Relaxed point defects in Be4Te3Se (P-4m2)

Each is one defect in a periodic cell, named by the atoms that it adds and removes. Nearby atoms may have rearranged, and its site needn't be the most stable one. Unless it was free, the lattice is the bulk crystal's, which may come from another functional.

Ag in place of one Be atom (AgBe63Se16Te48, charge -1), relaxed in r2SCAN:
128
Lattice="7.84 7.84 -11.0489 7.84 -7.84 -11.0489 -7.84 7.84 -11.0489" pbc="T T T"
Te 5.869 5.854 -30.311
Te 9.813 5.855 -30.31
Be 5.896 7.786 -28.852
Se 7.84 7.559 -27.763
Se 3.928 7.835 -27.619
Be 7.84 5.803 -26.431
Be 3.927 5.881 -26.403
Be 3.909 9.801 -26.377
Te 5.882 5.879 -24.966
Te 9.8 5.878 -24.967
Te 5.746 9.8 -24.863
Be 1.957 3.921 -23.529
Be 5.876 3.924 -23.531
Be 9.804 3.925 -23.53
Be 1.957 7.844 -23.537
Be 5.854 7.844 -23.518
Be 1.958 11.756 -23.533
Te 3.915 0.005 -22.097
Te 7.84 0.001 -22.095
Te 11.763 0.005 -22.097
Te 0 3.918 -22.093
Te 3.915 3.914 -22.093
Te 7.84 3.92 -22.092
Te 11.765 3.913 -22.093
Te 3.905 7.831 -22.089
Be 7.84 1.96 -20.65
Be 0.001 5.89 -20.668
Be 3.924 5.888 -20.665
Be 7.84 5.892 -20.663
Be 0 9.799 -20.665
Be 3.92 9.8 -20.668
Be 0.001 13.713 -20.669
Be 0 1.959 -20.645
Be 3.899 1.958 -20.64
Be 11.781 1.958 -20.64
Te -1.974 5.906 -19.262
Te 1.975 5.905 -19.262
Te 5.883 -1.961 -19.228
Te 9.799 -1.961 -19.228
Te -1.942 1.961 -19.199
Te 1.943 1.962 -19.198
Te 5.874 1.96 -19.221
Te 9.807 1.96 -19.221
Te 5.885 5.882 -19.226
Te 9.796 5.882 -19.227
Te -1.964 9.799 -19.242
Te 1.965 9.799 -19.242
Te 5.876 9.802 -19.23
Be 1.943 -0.054 -17.802
Be 5.867 -0.004 -17.779
Be 9.811 -0.004 -17.779
Be 5.867 3.924 -17.779
Be 9.811 3.924 -17.779
Be -1.943 3.975 -17.802
Be 1.943 3.975 -17.802
Be -1.961 7.849 -17.8
Be 1.958 7.849 -17.799
Be 5.876 7.843 -17.79
Be -1.961 11.75 -17.8
Be 1.96 11.75 -17.8
Se -0.001 4.205 -16.715
Se 3.912 -0.006 -16.569
Se 7.839 -0.004 -16.576
Se -3.912 3.927 -16.57
Se 3.911 3.928 -16.569
Se 7.84 3.927 -16.575
Se 3.917 7.845 -16.577
Se -0.001 7.893 -16.587
Se -0.001 11.71 -16.589
Se 3.917 11.756 -16.576
Ag 0.002 1.964 -15.475
Be 3.915 -1.959 -15.354
Be 7.841 -1.959 -15.351
Be 7.841 1.961 -15.356
Be -3.914 5.88 -15.354
Be 3.916 5.881 -15.353
Be 7.841 5.881 -15.351
Be 0.001 5.959 -15.382
Be -3.919 9.801 -15.355
Be 0.002 9.802 -15.362
Be 3.92 9.8 -15.355
Be 3.932 1.961 -15.328
Te 5.88 -1.96 -13.918
Te 9.803 -1.961 -13.918
Te 5.903 1.96 -13.925
Te 9.778 1.961 -13.924
Te -1.958 5.881 -13.918
Te 1.96 5.88 -13.919
Te 5.88 5.879 -13.916
Te -1.962 9.801 -13.915
Te 1.965 9.801 -13.914
Te 2.096 1.959 -13.813
Be 5.882 -3.919 -12.48
Be 1.985 0.003 -12.469
Be 5.883 0.004 -12.487
Be -1.982 3.916 -12.47
Be 1.983 3.916 -12.469
Be 5.881 3.915 -12.484
Be -5.882 7.838 -12.483
Be -1.963 7.836 -12.484
Be 1.963 7.835 -12.485
Be 5.882 7.839 -12.481
Te 0 0.006 -11.055
Te 7.84 0.004 -11.058
Te 0 3.915 -11.05
Te 7.839 3.916 -11.055
Te 7.84 -7.838 -11.048
Te 3.935 -0.009 -11.04
Te -3.93 3.931 -11.04
Te 3.93 3.931 -11.039
Be 3.917 -1.952 -9.616
Be 0 1.959 -9.613
Be 3.92 1.96 -9.619
Be -3.918 5.874 -9.616
Be 0.001 5.871 -9.614
Be 3.919 5.874 -9.616
Te 1.964 1.961 -8.182
Be 1.962 0.002 -6.741
Be -1.964 3.919 -6.741
Be 1.962 3.919 -6.741
Se -0.001 0.001 -5.527
Se 3.922 0.005 -5.528
Se -0.001 3.92 -5.525
Se 3.921 3.917 -5.527
Be 0.001 1.96 -4.307
Te 1.963 -1.962 -2.868
Te -1.957 1.961 -2.868
Te 1.96 1.961 -2.868

Ag in place of one Be atom (AgBe63Se16Te48, atomic moments summing to 0.7 μB), relaxed in r2SCAN:
128
Lattice="7.84 7.84 -11.0489 7.84 -7.84 -11.0489 -7.84 7.84 -11.0489" pbc="T T T"
Te 5.867 5.853 -30.315
Te 9.82 5.854 -30.315
Be 5.898 7.787 -28.865
Se 7.843 7.566 -27.753
Se 3.938 7.835 -27.622
Be 7.844 5.793 -26.434
Be 3.932 5.878 -26.399
Be 3.934 9.8 -26.426
Te 5.891 5.867 -24.965
Te 9.797 5.868 -24.964
Te 5.75 9.799 -24.815
Be 1.963 3.917 -23.528
Be 5.88 3.915 -23.525
Be 9.806 3.915 -23.524
Be 1.968 7.833 -23.541
Be 5.877 7.807 -23.505
Be 1.969 11.766 -23.54
Te 3.92 0.008 -22.092
Te 7.843 0.003 -22.09
Te 11.767 0.008 -22.092
Te 0.003 3.92 -22.095
Te 3.92 3.912 -22.092
Te 7.843 3.916 -22.089
Te 11.766 3.912 -22.091
Te 3.913 7.829 -22.086
Te 7.844 7.831 -22.077
Be 0.003 1.96 -20.652
Be 0.004 5.887 -20.669
Be 3.933 5.877 -20.666
Be 0.004 9.799 -20.671
Be 3.927 9.799 -20.664
Be 0.004 13.713 -20.671
Be 3.907 1.96 -20.639
Be 7.843 1.959 -20.65
Be 11.78 1.96 -20.639
Be 7.844 5.87 -20.645
Te -1.974 5.908 -19.266
Te 1.981 5.907 -19.265
Te 5.881 -1.958 -19.222
Te 9.805 -1.959 -19.222
Te -1.939 1.961 -19.204
Te 1.946 1.961 -19.205
Te 5.879 1.96 -19.22
Te 9.808 1.96 -19.22
Te 5.881 5.878 -19.221
Te -1.959 9.801 -19.243
Te 1.967 9.8 -19.244
Be 1.95 -0.053 -17.816
Be 5.873 0 -17.781
Be 9.813 0 -17.782
Be 5.872 3.919 -17.781
Be 9.813 3.919 -17.781
Be -1.943 3.974 -17.816
Be 1.95 3.972 -17.815
Be -1.96 7.848 -17.798
Be 1.966 7.848 -17.799
Be 5.881 7.839 -17.783
Be -1.959 11.752 -17.799
Be 1.966 11.752 -17.8
Se 0.001 4.196 -16.706
Se 3.909 -0.005 -16.572
Se 7.844 0.001 -16.572
Se -3.903 3.926 -16.573
Se 3.909 3.926 -16.571
Se 7.843 3.92 -16.573
Se -3.915 7.841 -16.573
Se 3.92 7.842 -16.573
Se 0.003 7.896 -16.591
Se 0.003 11.706 -16.592
Se -3.914 11.759 -16.573
Ag 0.002 1.963 -15.452
Be 7.843 -1.961 -15.353
Be 3.913 1.96 -15.375
Be 7.843 1.96 -15.376
Be -3.908 5.882 -15.35
Be 7.843 5.881 -15.353
Be 0.003 5.968 -15.386
Be -3.912 9.8 -15.353
Be 0.004 9.801 -15.361
Be 3.918 9.8 -15.352
Be 3.916 -1.963 -15.35
Be 3.915 5.883 -15.35
Te 5.882 -1.964 -13.919
Te 9.805 -1.965 -13.92
Te 5.888 1.961 -13.915
Te 9.8 1.96 -13.916
Te -1.95 5.892 -13.917
Te 1.956 5.891 -13.916
Te 5.882 5.884 -13.919
Te -1.955 9.8 -13.914
Te 1.962 9.8 -13.912
Te 2.094 1.957 -13.767
Be 5.883 -3.923 -12.478
Be 1.972 -0.033 -12.455
Be 5.881 -0.006 -12.491
Be 1.972 3.95 -12.458
Be 5.881 3.926 -12.49
Be -1.964 3.951 -12.458
Be -5.877 7.843 -12.479
Be -1.96 7.844 -12.476
Be 1.966 7.843 -12.476
Be 5.883 7.843 -12.48
Te 7.845 0.002 -11.064
Te 7.846 3.917 -11.063
Te 3.935 -0.009 -11.037
Te -3.925 3.929 -11.037
Te 0.005 3.928 -11.031
Te 3.933 3.928 -11.037
Te -7.837 7.84 -11.048
Be 3.915 -1.961 -9.618
Be 0.003 1.96 -9.604
Be 3.921 1.959 -9.614
Be -3.908 5.881 -9.618
Be 0.003 5.889 -9.597
Be 3.914 5.881 -9.618
Te 1.966 -1.962 -8.172
Te -1.959 1.96 -8.177
Te 1.965 1.96 -8.178
Be 1.965 -0.001 -6.736
Be -1.959 3.921 -6.735
Be 1.965 3.92 -6.735
Se 0.004 0.001 -5.522
Se -3.92 3.918 -5.525
Se 0.003 3.92 -5.523
Be 0.003 1.96 -4.302
Te 1.965 -1.955 -2.871
Te -1.959 1.961 -2.87
Te 1.965 1.96 -2.87
